Relaxed point defects in TiZr3O8 (P-1)

Each is one defect in a periodic cell, named by the atoms that it adds and removes. Nearby atoms may have rearranged, and its site needn't be the most stable one. Unless it was free, the lattice is the bulk crystal's, which may come from another functional.

O in place of one Ti atom (O65Ti7Zr24, charge -4), loosely relaxed in r2SCAN:
96
Lattice="1.5204 -0.0986 -10.6404 -9.4256 -0.2571 -5.4492 0.9699 10.0668 -5.1898" pbc="T T T"
O -4.974 8.585 -18.559
Zr -6.097 7.173 -17.434
Zr -3.855 9.617 -17.048
O -7.48 5.771 -16.692
O -5.64 3.567 -16.197
O -0.188 8.631 -16.213
O -5.445 8.551 -16
O -5.156 6.033 -15.657
O -3.161 3.759 -15.324
O -3.014 8.796 -15.272
Ti -6.69 4.959 -14.982
Zr -1.533 4.969 -14.843
Zr -4.515 2.421 -14.486
Zr 0.873 7.528 -14.459
O -7.243 1.952 -14.437
Zr -4.346 7.54 -14.333
O -7.586 6.262 -14.001
O -7.995 0.811 -13.902
O -2.721 6.279 -13.918
O -0.913 3.347 -13.75
O -0.799 8.359 -13.676
O -5.889 3.886 -13.571
O -5.876 8.76 -13.434
O -0.272 5.88 -13.042
O -5.337 1.235 -12.941
O -5.278 6.34 -12.819
O -3.478 3.329 -12.682
O -3.351 8.406 -12.625
O 1.459 3.479 -12.543
O 1.579 8.523 -12.525
Zr -7.06 2.056 -12.268
Zr -1.85 2.061 -12.267
Zr -1.752 7.177 -12.151
Zr -6.957 7.2 -12.029
Zr -4.693 4.646 -11.793
Zr -4.605 9.716 -11.66
Ti 0.518 4.776 -11.647
Ti 0.685 9.823 -11.544
O -3.152 0.769 -11.377
O -8.308 0.717 -11.321
O -8.225 5.697 -11.346
O -3.062 5.855 -11.289
O -0.988 3.631 -11.018
O -6.279 3.47 -10.895
O -0.821 8.721 -10.914
O -6.007 8.473 -10.795
O -0.74 1.071 -10.496
O -5.984 0.957 -10.446
O -0.695 6.21 -10.423
O -5.958 5.983 -10.273
O -3.869 3.82 -10.011
O 1.134 4.223 -9.862
O -3.709 8.873 -9.917
O 1.429 9.095 -9.816
Zr -2.339 -0.07 -9.616
Ti -7.437 -0.008 -9.579
Ti -7.435 4.948 -9.592
Zr -2.227 5.024 -9.526
Zr -5.176 2.498 -9.181
Zr 0.081 2.526 -9.226
Zr 0.175 7.649 -9.139
Zr -5.105 7.628 -9.023
O -8.545 1.236 -8.756
O -3.546 1.28 -8.724
O -8.418 6.194 -8.669
O -3.45 6.32 -8.609
O -1.635 3.346 -8.458
O -1.527 8.391 -8.379
O -6.708 3.711 -8.247
O -6.238 1.105 -7.899
O -1.121 0.814 -7.788
O -0.983 5.885 -7.713
O -6.065 6.217 -7.611
O -4.281 3.314 -7.36
O -4.049 8.451 -7.296
O 0.812 8.552 -7.252
O 0.658 3.471 -7.247
Zr -2.589 2.113 -6.946
Zr -2.483 7.208 -6.852
Zr -7.771 2.082 -6.84
Zr -5.47 4.661 -6.453
Ti -0.253 4.777 -6.304
O -9.147 0.811 -6.209
O -3.84 0.787 -6.083
Ti 0.012 9.826 -6.076
O -3.834 5.887 -5.98
O -1.778 3.683 -5.671
O -6.483 1.221 -5.363
O -1.498 1.174 -5.197
O -1.431 6.178 -5.1
O 0.664 8.822 -4.685
O 0.504 4.018 -4.571
Zr -3.081 0.022 -4.244
Zr -0.786 2.576 -3.859
O -4.336 1.349 -3.406
O -1.902 0.928 -2.541

O in place of one Ti atom (O65Ti7Zr24, charge -6), loosely relaxed in r2SCAN:
96
Lattice="1.5204 -0.0986 -10.6404 -9.4256 -0.2571 -5.4492 0.9699 10.0668 -5.1898" pbc="T T T"
O -4.949 8.607 -18.582
Zr -6.118 7.197 -17.432
Zr -3.832 9.597 -17.052
O -7.479 5.786 -16.704
O -0.14 8.629 -16.285
O -5.641 3.599 -16.238
O -5.451 8.578 -16.019
O -5.168 6.061 -15.658
O -3.191 3.723 -15.346
O -3.025 8.738 -15.3
Ti -6.706 4.967 -14.997
Zr -1.55 4.921 -14.838
Zr 0.923 7.515 -14.507
Zr -4.649 2.415 -14.443
O -6.932 2.107 -14.309
Zr -4.36 7.523 -14.326
O -7.578 6.308 -14.022
O -0.861 3.228 -13.889
O -2.779 6.212 -13.907
O -0.815 8.208 -13.808
O -5.697 4.146 -13.618
O -5.864 8.792 -13.424
O -0.301 5.819 -13.067
O -5.271 1.269 -12.794
O -3.456 3.332 -12.701
O -5.27 6.467 -12.715
O -3.308 8.443 -12.655
O 1.484 3.515 -12.607
O 1.548 8.468 -12.541
Zr -7.115 2.008 -12.256
Zr -1.882 2.053 -12.283
Zr -1.709 7.189 -12.147
Zr -7.007 7.279 -12.023
Zr -4.642 4.709 -11.806
Ti 0.513 4.763 -11.681
Zr -4.597 9.732 -11.684
O -3.135 0.736 -11.358
O -8.242 5.783 -11.323
O -3.001 5.855 -11.267
O -1.004 3.654 -11.164
O 1.526 1.265 -11.057
O -8.487 1.094 -10.912
O -6.255 3.499 -10.935
O -0.798 8.682 -10.946
O -6.01 8.504 -10.785
O -6.033 0.943 -10.409
O -0.799 0.998 -10.41
O -0.644 6.173 -10.419
O -5.925 5.984 -10.237
O -3.829 3.795 -10.038
O -3.698 8.842 -9.96
O 1.159 4.181 -9.919
O 1.485 9.154 -9.918
Zr -2.397 -0.105 -9.563
Ti -7.416 4.958 -9.62
Ti -7.47 0.053 -9.502
Zr -2.121 4.9 -9.523
Zr 0.477 2.304 -9.306
Zr -5.202 2.536 -9.213
Zr 0.199 7.719 -9.24
Zr -5.076 7.603 -9.029
O -3.669 1.265 -8.754
O -8.387 6.2 -8.669
O -1.472 3.156 -8.558
O -3.412 6.258 -8.625
O -8.681 1.066 -8.44
O -1.518 8.353 -8.43
O -6.705 3.755 -8.269
O -6.307 1.165 -7.879
O 0.859 0.957 -7.783
O -1.536 0.51 -7.697
O -0.999 5.823 -7.738
O -6.041 6.257 -7.572
O -4.261 3.359 -7.42
O 0.802 3.636 -7.281
O -4.02 8.427 -7.322
O 0.819 8.673 -7.311
Zr -2.612 2.109 -7.003
Zr -2.467 7.154 -6.894
Zr -7.844 2.079 -6.739
Ti -0.166 -0.053 -6.471
Zr -5.466 4.662 -6.459
Ti -0.224 4.767 -6.336
O -3.921 0.847 -6.058
Ti -0.084 9.878 -6.08
O -3.824 5.868 -5.971
O -1.729 3.664 -5.787
O -6.553 1.19 -5.349
O -1.56 1.151 -5.207
O -1.444 6.163 -5.109
O 0.7 8.843 -4.753
O 0.529 4.027 -4.582
Zr -3.111 0.025 -4.261
Zr -0.665 2.502 -3.926
O -4.388 1.31 -3.393
O -1.95 0.847 -2.49

O in place of one Ti atom (O65Ti7Zr24, charge -1, atomic moments summing to 0.9 μB), loosely relaxed in r2SCAN:
96
Lattice="1.5204 -0.0986 -10.6404 -9.4256 -0.2571 -5.4492 0.9699 10.0668 -5.1898" pbc="T T T"
O -4.975 8.538 -18.509
Zr -6.102 7.14 -17.393
Zr -3.861 9.632 -17.033
O -7.466 5.688 -16.678
O -5.592 3.557 -16.194
O 0.011 8.651 -16.124
O -5.432 8.552 -15.975
O -5.157 6.02 -15.663
O -3.132 3.76 -15.324
O -2.972 8.795 -15.28
Ti -6.671 4.914 -14.971
O 1.957 9.406 -14.926
Zr -1.529 4.986 -14.85
O -7.403 -0.21 -14.597
Zr -4.487 2.42 -14.517
Zr 0.796 7.514 -14.36
Zr -4.312 7.544 -14.336
O -7.831 1.017 -14.197
O -7.622 6.222 -14.031
O -2.682 6.296 -13.897
O -0.896 3.384 -13.718
O -6.003 3.712 -13.571
O -0.82 8.427 -13.615
O -5.889 8.74 -13.427
O -5.44 1.194 -13.034
O -0.202 5.958 -13.046
O -5.282 6.249 -12.915
O -3.515 3.346 -12.696
O 1.467 3.51 -12.602
O -3.395 8.398 -12.606
O 1.555 8.474 -12.448
Zr -1.913 2.131 -12.278
Zr -6.972 2.134 -12.142
Zr -6.9 7.162 -12.077
Zr -1.764 7.213 -12.127
Zr -4.668 4.669 -11.764
Ti 0.538 4.765 -11.657
Zr -4.651 9.714 -11.648
O -8.242 0.662 -11.473
Ti 0.673 9.838 -11.534
O -3.186 0.804 -11.39
O -8.186 5.706 -11.357
O -3.082 5.909 -11.26
O -1.012 3.695 -10.972
O -0.849 8.737 -10.872
O -6.24 3.515 -10.847
O -6.089 8.474 -10.756
O -0.816 1.175 -10.574
O -5.983 0.999 -10.459
O -0.666 6.22 -10.406
O -5.914 5.998 -10.31
O -3.838 3.835 -10.003
O 1.258 3.985 -9.903
O -3.726 8.868 -9.92
O 1.398 9.142 -9.772
Ti -7.436 -0.034 -9.593
Zr -2.34 -0.04 -9.634
Ti -7.387 5.014 -9.562
Zr -2.255 5.103 -9.506
Zr -0.12 2.611 -9.266
Zr -5.14 2.512 -9.143
Zr 0.156 7.648 -9.107
Zr -5.098 7.625 -9.008
O -8.525 1.266 -8.843
O -3.502 1.297 -8.71
O -8.398 6.337 -8.729
O -3.444 6.366 -8.565
O -1.687 3.432 -8.404
O -1.498 8.465 -8.301
O -6.713 3.707 -8.248
O -6.223 1.1 -7.894
O -1.043 0.901 -7.825
O -0.959 5.938 -7.698
O -6.11 6.17 -7.664
O -4.275 3.314 -7.343
O 0.702 3.423 -7.296
O -4.042 8.482 -7.277
O 0.829 8.569 -7.091
Zr -7.746 2.131 -6.894
Zr -2.591 2.117 -6.914
Zr -2.465 7.234 -6.815
Zr -5.45 4.676 -6.451
O -9.181 0.865 -6.286
Ti -0.196 4.771 -6.337
Ti -0.094 10.016 -6.34
O -3.875 0.802 -6.082
O -3.838 5.925 -5.97
O -1.724 3.703 -5.66
O -6.596 1.197 -5.345
O -1.489 1.187 -5.201
O -1.431 6.216 -5.078
O 0.557 4.064 -4.599
Zr -3.101 0.016 -4.28
Zr -0.759 2.656 -3.898
O -4.323 1.359 -3.401
O -1.885 0.955 -2.544

O in place of one Ti atom (O65Ti7Zr24, charge -3, atomic moments summing to 0.9 μB), loosely relaxed in r2SCAN:
96
Lattice="1.5204 -0.0986 -10.6404 -9.4256 -0.2571 -5.4492 0.9699 10.0668 -5.1898" pbc="T T T"
O -4.983 8.586 -18.559
Zr -6.1 7.173 -17.434
Zr -3.862 9.617 -17.055
O -7.473 5.747 -16.686
O -5.637 3.556 -16.175
O -0.196 8.631 -16.218
O -5.446 8.557 -16.001
O -5.16 6.027 -15.656
O -3.157 3.766 -15.31
O -3.022 8.803 -15.273
O 2.143 8.835 -15.273
Ti -6.696 4.944 -14.974
Zr -1.52 4.977 -14.84
O -7.321 1.766 -14.539
Zr -4.502 2.424 -14.487
Zr 0.866 7.551 -14.472
Zr -4.338 7.535 -14.337
O -7.987 0.69 -14.008
O -7.593 6.256 -14.011
O -2.711 6.286 -13.917
O -0.914 3.347 -13.742
O -0.797 8.375 -13.669
O -5.959 3.803 -13.541
O -5.877 8.756 -13.442
O -0.268 5.881 -13.04
O -5.391 1.239 -12.949
O -5.282 6.306 -12.849
O -3.49 3.331 -12.68
O 1.467 3.491 -12.561
O -3.361 8.402 -12.621
O 1.57 8.512 -12.514
Zr -1.859 2.059 -12.272
Zr -1.745 7.187 -12.153
Zr -6.984 2.135 -12.127
Zr -6.943 7.184 -12.041
Zr -4.662 4.663 -11.78
Zr -4.61 9.715 -11.651
Ti 0.527 4.776 -11.65
Ti 0.676 9.822 -11.555
O -8.281 0.714 -11.416
O -3.175 0.783 -11.376
O -8.213 5.684 -11.352
O -3.057 5.871 -11.283
O -0.989 3.624 -10.992
O -0.826 8.726 -10.912
O -6.243 3.505 -10.842
O -6.018 8.468 -10.8
O -0.761 1.078 -10.512
O -5.99 0.987 -10.44
O -0.682 6.211 -10.423
O -5.955 5.991 -10.278
O -3.852 3.831 -9.998
O 1.154 4.174 -9.86
O -3.715 8.877 -9.91
O 1.425 9.117 -9.817
Zr -2.353 -0.076 -9.626
Ti -7.438 -0.033 -9.592
Ti -7.431 4.969 -9.573
Zr -2.228 5.053 -9.515
Zr -0.012 2.544 -9.253
Zr -5.147 2.506 -9.138
Zr 0.173 7.652 -9.137
Zr -5.111 7.634 -9.02
O -8.526 1.237 -8.799
O -3.529 1.286 -8.709
O -8.425 6.218 -8.68
O -3.453 6.332 -8.602
O -1.648 3.378 -8.428
O -1.525 8.391 -8.377
O -6.709 3.713 -8.228
O -6.217 1.108 -7.885
O -1.102 0.845 -7.797
O -0.968 5.886 -7.714
O -6.075 6.213 -7.617
O -4.276 3.317 -7.337
O 0.695 3.42 -7.274
O -4.056 8.454 -7.289
O 0.815 8.54 -7.228
Zr -7.75 2.096 -6.865
Zr -2.588 2.112 -6.922
Zr -2.48 7.208 -6.847
Zr -5.469 4.674 -6.437
O -9.155 0.834 -6.258
Ti -0.231 4.755 -6.325
O -3.845 0.792 -6.071
Ti 0.003 9.844 -6.108
O -3.832 5.891 -5.974
O -1.753 3.683 -5.662
O -6.508 1.218 -5.35
O -1.489 1.173 -5.194
O -1.417 6.179 -5.104
O 0.538 4.002 -4.593
Zr -3.081 0.02 -4.241
Zr -0.78 2.586 -3.86
O -4.348 1.342 -3.395
O -1.908 0.923 -2.539

O in place of one Ti atom (O65Ti7Zr24, charge -5, atomic moments summing to 0.9 μB), loosely relaxed in r2SCAN:
96
Lattice="1.5204 -0.0986 -10.6404 -9.4256 -0.2571 -5.4492 0.9699 10.0668 -5.1898" pbc="T T T"
O -4.956 8.592 -18.587
Zr -6.105 7.189 -17.44
Zr -3.848 9.597 -17.059
O -7.48 5.785 -16.686
O -0.143 8.638 -16.28
O -5.629 3.578 -16.217
O -5.445 8.566 -16.019
O -5.159 6.04 -15.654
O -3.176 3.726 -15.341
O -3.019 8.74 -15.307
Ti -6.703 4.988 -15.003
Zr -1.537 4.934 -14.841
Zr -4.584 2.408 -14.463
Zr 0.915 7.525 -14.508
O -6.958 2.12 -14.355
Zr -4.343 7.52 -14.331
O -7.593 6.298 -14.02
O -0.872 3.248 -13.863
O -2.755 6.223 -13.907
O -0.809 8.234 -13.788
O -5.824 4.005 -13.585
O -5.851 8.773 -13.429
O -0.288 5.829 -13.061
O -5.336 1.254 -12.846
O -5.28 6.393 -12.772
O -3.474 3.329 -12.703
O -3.316 8.426 -12.652
O 1.486 3.523 -12.606
O 1.57 8.495 -12.536
Zr -1.879 2.045 -12.278
Zr -7.112 2.06 -12.203
Zr -1.709 7.189 -12.145
Zr -6.987 7.247 -12.034
Zr -4.649 4.683 -11.791
Ti 0.511 4.763 -11.682
Zr -4.596 9.722 -11.684
O -3.174 0.753 -11.363
O -8.249 5.788 -11.308
O -3.014 5.853 -11.267
O 1.519 1.268 -11.067
O -0.99 3.651 -11.14
O -8.463 1.054 -10.97
O -0.775 8.7 -10.957
O -6.252 3.507 -10.889
O -6.007 8.49 -10.8
O -6.028 0.95 -10.406
O -0.841 1.028 -10.447
O -0.644 6.178 -10.416
O -5.932 5.988 -10.252
O -3.829 3.794 -10.028
O -3.694 8.842 -9.96
O 1.189 4.146 -9.914
O 1.484 9.159 -9.906
Zr -2.402 -0.101 -9.576
Ti -7.413 4.963 -9.589
Ti -7.46 0.042 -9.497
Zr -2.141 4.933 -9.521
Zr 0.33 2.345 -9.31
Zr -5.194 2.526 -9.188
Zr 0.203 7.723 -9.238
Zr -5.076 7.606 -9.035
O -3.653 1.255 -8.731
O -8.404 6.205 -8.657
O -1.495 3.176 -8.553
O -3.422 6.27 -8.623
O -8.67 1.086 -8.475
O -1.511 8.355 -8.429
O -6.704 3.741 -8.246
O 0.967 1.008 -7.887
O -6.306 1.147 -7.874
O -1.449 0.563 -7.723
O -1.014 5.819 -7.73
O -6.05 6.235 -7.592
O -4.252 3.351 -7.404
O 0.792 3.64 -7.292
O -4.027 8.436 -7.323
O 0.833 8.668 -7.289
Zr -2.607 2.101 -6.98
Zr -2.474 7.165 -6.889
Zr -7.849 2.075 -6.746
Ti -0.14 -0.064 -6.483
Zr -5.463 4.657 -6.458
Ti -0.223 4.78 -6.325
O -3.91 0.837 -6.058
Ti -0.067 9.874 -6.079
O -3.829 5.873 -5.972
O -1.726 3.669 -5.767
O -6.554 1.179 -5.34
O -1.554 1.161 -5.205
O -1.443 6.172 -5.11
O 0.682 8.88 -4.719
O 0.544 4.02 -4.581
Zr -3.097 0.018 -4.261
Zr -0.689 2.519 -3.917
O -4.384 1.306 -3.392
O -1.949 0.863 -2.502

Zr in place of one O atom (O63Ti8Zr25, charge +2), loosely relaxed in r2SCAN:
96
Lattice="1.5204 -0.0986 -10.6404 -9.4256 -0.2571 -5.4492 0.9699 10.0668 -5.1898" pbc="T T T"
O -5.128 8.702 -18.825
Zr -6.1 6.988 -17.432
Zr -3.594 9.662 -17.054
O -7.457 5.666 -16.658
O -0.119 8.65 -16.175
O -5.527 3.482 -16.14
O -5.185 8.488 -16.149
O -5.153 5.97 -15.641
O -3.097 3.726 -15.314
O -2.844 8.781 -15.291
O 2.213 8.877 -15.299
Ti -6.781 -0.173 -15.128
Ti -6.688 4.917 -14.972
Zr -1.488 4.978 -14.827
Zr -4.431 2.46 -14.415
Zr -4.238 7.522 -14.383
Zr 0.91 7.553 -14.44
O -7.857 1.04 -14.019
O -7.597 6.271 -14.045
O -2.91 1.14 -13.859
O -2.658 6.293 -13.873
O -0.944 3.338 -13.703
O -5.951 3.782 -13.523
O -0.647 8.546 -13.464
O -5.751 8.71 -13.423
O -0.217 5.907 -13.044
O -5.568 1.178 -12.89
O -5.235 6.304 -12.878
O -3.507 3.344 -12.681
O 1.429 3.484 -12.592
O -3.294 8.443 -12.647
O 1.641 8.442 -12.581
Zr -7.403 -0.273 -12.229
Zr -1.866 2.138 -12.194
Zr -7.048 2.492 -12.219
Zr -1.734 7.143 -12.121
Zr -6.89 7.158 -12.096
Ti 0.295 9.688 -11.848
Zr -4.605 4.715 -11.72
Zr -4.52 9.728 -11.711
Ti 0.501 4.763 -11.631
O -8.192 5.706 -11.374
O -3.275 0.989 -11.18
O -3.043 5.921 -11.21
O -0.989 3.673 -10.958
O -6.153 3.585 -10.752
O -6.108 8.608 -10.808
O -0.944 8.641 -10.781
O -6.776 1.026 -10.586
O -0.797 1.098 -10.52
O -0.587 6.18 -10.392
O -5.934 6.072 -10.323
O 1.567 9.272 -10.12
O -3.804 3.841 -9.969
O -3.702 8.851 -9.975
O 1.315 3.943 -9.898
Ti -7.413 4.934 -9.624
Zr -2.351 0.034 -9.527
Zr -2.176 5.059 -9.468
Ti -7.587 -0.056 -9.277
Zr -0.019 2.532 -9.204
Zr 0.219 7.733 -9.19
Zr -5.14 2.605 -9.06
Zr -5.048 7.573 -9.084
O -8.383 6.197 -8.694
O -8.718 1.197 -8.628
O -3.678 1.232 -8.571
O -3.411 6.367 -8.581
O -1.699 3.366 -8.42
O -6.723 3.785 -8.178
O -1.411 8.493 -8.243
O -1.177 0.98 -7.87
O -6.318 1.174 -7.8
O -0.986 5.919 -7.705
O -5.961 6.304 -7.609
O -4.27 3.408 -7.371
O -4.027 8.49 -7.392
O 0.566 3.49 -7.285
O 0.962 8.683 -7.333
Zr -2.634 2.202 -6.871
Zr -7.854 2.178 -6.823
Zr -2.474 7.192 -6.838
Zr -5.461 4.713 -6.395
Ti -0.271 4.85 -6.285
Ti -0.175 9.824 -6.326
O -9.174 0.762 -6.085
O -3.988 0.96 -5.925
O -3.835 5.946 -5.917
O -1.776 3.718 -5.614
O -1.509 1.138 -5.235
O -6.821 1.066 -5.104
O -1.389 6.202 -5.093
O 0.6 3.948 -4.636
Zr -3.131 0.028 -4.212
Zr -0.818 2.617 -3.877
O -1.917 0.959 -2.485

Zr in place of one O atom (O63Ti8Zr25, charge +4, atomic moments summing to 1.6 μB), loosely relaxed in r2SCAN:
96
Lattice="1.5204 -0.0986 -10.6404 -9.4256 -0.2571 -5.4492 0.9699 10.0668 -5.1898" pbc="T T T"
O -5.111 8.775 -18.917
Zr -6.077 6.95 -17.453
Zr -3.451 9.745 -17.138
O -7.445 5.657 -16.677
O -5.206 8.611 -16.315
O -5.521 3.505 -16.115
O -0.16 8.631 -16.142
O -5.164 6.032 -15.67
Ti -6.783 -0.224 -15.34
O -3.103 3.716 -15.291
O -2.858 8.816 -15.348
Ti -6.693 4.9 -14.991
Zr -1.487 4.979 -14.801
Zr -4.44 2.469 -14.392
Zr 0.913 7.543 -14.445
Zr -4.229 7.556 -14.43
O -7.826 0.939 -14.102
O -7.588 6.241 -14.047
O -2.665 6.311 -13.875
O -3.035 1.025 -13.726
O -0.96 3.327 -13.687
O -5.947 3.795 -13.495
O -5.735 8.728 -13.509
O -0.616 8.535 -13.412
O -0.226 5.897 -13.051
O -5.198 6.325 -12.886
O -5.624 1.209 -12.759
O -3.503 3.345 -12.686
O -3.267 8.481 -12.689
O 1.443 3.505 -12.61
O 1.708 8.524 -12.592
Zr -7.402 -0.205 -12.37
Zr -1.869 2.151 -12.147
Zr -7.063 2.595 -12.149
Zr -6.866 7.14 -12.126
Zr -1.759 7.13 -12.126
Ti 0.227 9.624 -11.773
Zr -4.471 9.773 -11.757
Zr -4.583 4.726 -11.714
Ti 0.498 4.764 -11.642
O -8.148 5.649 -11.397
O -3.048 5.932 -11.186
O -3.289 1.067 -11.074
O -0.965 3.656 -10.94
O -6.082 8.638 -10.876
O -7.165 1.03 -10.672
O -6.113 3.567 -10.687
O -1.021 8.624 -10.723
O -0.809 1.064 -10.493
O -0.576 6.161 -10.407
O -5.932 6.079 -10.328
O 1.467 9.176 -10.107
O -3.76 3.832 -9.978
O -3.692 8.852 -10.007
O 1.333 3.925 -9.902
Ti -7.398 4.926 -9.608
Zr -2.355 0.03 -9.478
Zr -2.155 5.036 -9.461
Ti -7.733 -0.103 -9.299
Zr -0.008 2.503 -9.219
Zr -5.018 7.574 -9.117
Zr 0.189 7.667 -9.138
Zr -5.069 2.635 -8.991
O -8.377 6.207 -8.69
O -8.768 1.168 -8.571
O -3.382 6.362 -8.578
O -3.666 1.207 -8.466
O -1.68 3.336 -8.412
O -6.692 3.813 -8.141
O -1.345 8.569 -8.107
O -1.132 0.95 -7.808
O -6.319 1.209 -7.823
O -0.948 5.938 -7.713
O -5.943 6.327 -7.61
O -3.99 8.469 -7.427
O 1.023 8.687 -7.373
O -4.211 3.452 -7.344
O 0.557 3.458 -7.3
Zr -7.847 2.196 -6.832
Zr -2.594 2.201 -6.829
Zr -2.484 7.163 -6.825
Zr -5.448 4.723 -6.371
Ti -0.257 9.721 -6.422
Ti -0.26 4.846 -6.282
O -9.201 0.737 -6.13
O -3.836 5.95 -5.887
O -4.009 1.028 -5.835
O -1.75 3.716 -5.583
O -1.505 1.111 -5.207
O -6.848 1.08 -5.122
O -1.363 6.187 -5.093
O 0.704 8.887 -4.767
O 0.645 3.922 -4.653
Zr -3.164 0.039 -4.169
Zr -0.82 2.622 -3.852
O -1.962 0.987 -2.475

Zr in place of one O atom (O63Ti8Zr25, charge +6), loosely relaxed in r2SCAN:
96
Lattice="1.5204 -0.0986 -10.6404 -9.4256 -0.2571 -5.4492 0.9699 10.0668 -5.1898" pbc="T T T"
O -4.969 8.853 -19.042
Zr -6.099 6.977 -17.366
Zr -3.46 9.814 -17.125
O -7.443 5.663 -16.673
O -5.415 8.867 -16.377
O -5.53 3.53 -16.101
O -0.185 8.609 -16.059
O -5.175 6.094 -15.66
O -3.124 3.702 -15.266
O -2.92 8.852 -15.334
O 2.173 8.944 -15.195
Ti -6.694 4.885 -14.969
Ti -6.779 9.79 -14.85
Zr -1.475 4.925 -14.757
O -7.697 1.153 -14.353
Zr -4.482 2.496 -14.373
Zr -4.199 7.539 -14.384
Zr 0.884 7.536 -14.385
O -7.622 6.191 -14.008
O -2.653 6.274 -13.831
O -0.903 3.259 -13.701
O -5.843 8.7 -13.686
O -3.13 0.979 -13.632
O -6 3.767 -13.448
O -0.615 8.534 -13.324
O -0.215 5.884 -13.04
Zr -7.394 -0.16 -12.929
O -5.186 6.283 -12.911
O -3.482 3.364 -12.709
O 1.52 3.485 -12.678
O -3.3 8.457 -12.674
O -5.75 1.253 -12.567
O 1.705 8.584 -12.457
Zr -6.856 7.085 -12.171
Zr -1.871 2.156 -12.131
Zr -1.77 7.096 -12.11
Zr -7.205 2.683 -11.982
Zr -4.352 9.876 -11.767
Zr -4.568 4.701 -11.707
Ti 0.55 4.735 -11.674
Ti 0.202 9.624 -11.555
O -8.083 0.885 -11.319
O -8.125 5.652 -11.328
O -3.104 5.977 -11.125
O -3.291 1.099 -10.998
O -0.936 3.654 -10.957
O -6.04 8.639 -11.016
O -1.115 8.655 -10.727
O -6.051 3.509 -10.614
O -0.789 1.059 -10.487
O -0.612 6.159 -10.405
O -5.924 6.069 -10.315
O -8.631 3.585 -10.194
O -3.673 3.795 -10.024
O 1.324 3.979 -9.96
O -3.708 8.903 -9.976
O 1.267 8.986 -9.942
Zr -2.323 0.002 -9.45
Ti -7.345 4.988 -9.541
Zr -2.165 5.03 -9.442
Zr 0.014 2.553 -9.262
Zr -4.946 7.557 -9.108
Zr 0.068 7.529 -8.992
Zr -4.931 2.652 -8.928
O -8.535 1.111 -8.764
O -8.386 6.234 -8.647
O -3.39 6.328 -8.513
O -3.57 1.169 -8.359
O -1.668 3.312 -8.404
O -6.624 3.819 -8.109
O -1.429 8.581 -8.046
O -6.16 1.25 -7.861
O -0.984 0.901 -7.721
O -0.96 5.971 -7.684
O -5.991 6.354 -7.591
O 0.58 3.63 -7.398
O -4.05 8.43 -7.358
O -4.115 3.496 -7.304
O 0.89 8.524 -7.183
Zr -7.726 2.213 -6.937
Zr -2.496 2.199 -6.801
Zr -2.531 7.167 -6.755
Zr -5.43 4.734 -6.355
Ti -0.321 9.705 -6.389
O -9.121 0.69 -6.342
Ti -0.244 4.888 -6.246
O -3.953 1.09 -5.757
O -3.849 5.943 -5.816
O -1.653 3.686 -5.536
O -1.466 1.043 -5.162
O -6.772 1.108 -5.216
O -1.359 6.175 -5.054
Ti -8.195 -0.175 -5.042
Zr -3.198 0.067 -4.091
Zr -0.703 2.58 -3.855
O -1.961 0.965 -2.45

Zr in place of one O atom (O63Ti8Zr25, charge +3, atomic moments summing to 0.8 μB), loosely relaxed in r2SCAN:
96
Lattice="1.5204 -0.0986 -10.6404 -9.4256 -0.2571 -5.4492 0.9699 10.0668 -5.1898" pbc="T T T"
O -5.132 8.742 -18.887
Zr -6.096 7.004 -17.443
Zr -3.526 9.697 -17.086
O -7.458 5.679 -16.658
O -5.153 8.534 -16.24
O -0.148 8.638 -16.162
O -5.529 3.495 -16.124
O -5.161 5.998 -15.651
Ti -6.799 -0.207 -15.272
O -3.11 3.727 -15.303
O -2.83 8.789 -15.314
Ti -6.686 4.908 -14.984
Zr -1.498 4.979 -14.814
Zr -4.438 2.466 -14.397
Zr -4.228 7.54 -14.413
Zr 0.907 7.541 -14.448
O -7.843 0.94 -14.068
O -7.592 6.251 -14.038
O -2.663 6.302 -13.871
O -2.966 1.094 -13.797
O -0.962 3.336 -13.699
O -5.952 3.796 -13.502
O -5.732 8.723 -13.466
O -0.64 8.537 -13.444
O -0.224 5.906 -13.044
O -5.211 6.323 -12.876
O -5.592 1.204 -12.811
O -3.508 3.351 -12.681
O -3.278 8.465 -12.666
O 1.432 3.505 -12.606
O 1.657 8.49 -12.598
Zr -7.386 -0.24 -12.292
Zr -1.874 2.149 -12.169
Zr -7.051 2.539 -12.179
Zr -6.875 7.145 -12.109
Zr -1.752 7.136 -12.12
Ti 0.262 9.635 -11.831
Zr -4.601 4.72 -11.713
Zr -4.486 9.753 -11.733
Ti 0.503 4.775 -11.631
O -8.174 5.676 -11.387
O -3.046 5.922 -11.197
O -3.291 1.036 -11.119
O -0.975 3.664 -10.947
O -6.087 8.624 -10.842
O -6.132 3.566 -10.711
O -0.977 8.636 -10.744
O -6.947 0.998 -10.593
O -0.805 1.076 -10.514
O -0.586 6.171 -10.395
O -5.938 6.075 -10.321
O 1.548 9.204 -10.114
O -3.786 3.838 -9.968
O -3.686 8.851 -9.99
O 1.331 3.924 -9.905
Ti -7.411 4.932 -9.617
Zr -2.356 0.038 -9.503
Zr -2.168 5.044 -9.465
Ti -7.675 -0.075 -9.259
Zr -0.011 2.51 -9.219
Zr 0.218 7.695 -9.164
Zr -5.035 7.58 -9.099
Zr -5.108 2.621 -9.016
O -8.387 6.195 -8.692
O -8.753 1.194 -8.595
O -3.39 6.374 -8.581
O -3.678 1.215 -8.509
O -1.687 3.343 -8.423
O -6.709 3.805 -8.154
O -1.339 8.564 -8.134
O -1.153 0.962 -7.84
O -6.329 1.196 -7.794
O -0.966 5.93 -7.711
O -5.953 6.331 -7.607
O -4.24 3.436 -7.354
O -4.004 8.49 -7.416
O 1.027 8.7 -7.376
O 0.561 3.46 -7.302
Zr -2.613 2.202 -6.85
Zr -7.864 2.193 -6.82
Zr -2.486 7.173 -6.83
Zr -5.465 4.724 -6.387
Ti -0.242 9.738 -6.417
Ti -0.262 4.839 -6.29
O -9.194 0.737 -6.121
O -3.997 1.002 -5.875
O -3.842 5.952 -5.903
O -1.764 3.721 -5.603
O -1.504 1.132 -5.218
O -6.85 1.073 -5.106
O -1.38 6.191 -5.095
O 0.699 8.901 -4.752
O 0.625 3.927 -4.656
Zr -3.143 0.043 -4.19
Zr -0.828 2.63 -3.865
O -1.938 0.99 -2.485
